Relaxed crystal structures

Ba4ZrO6 (I4/mmm), relaxed in r2SCAN:
{"group": "I4/mmm", "cell": {"a": 4.126, "c": 24.376}, "sites": [["Zr", "2a", 0, 0, 0], ["Ba", "4e", 0, 0, 0.4165], ["Ba", "4e", 0, 0, 0.1955], ["O", "4c", 0, 0.5, 0], ["O", "4e", 0, 0, 0.0876], ["O", "4e", 0, 0, 0.3056]]}
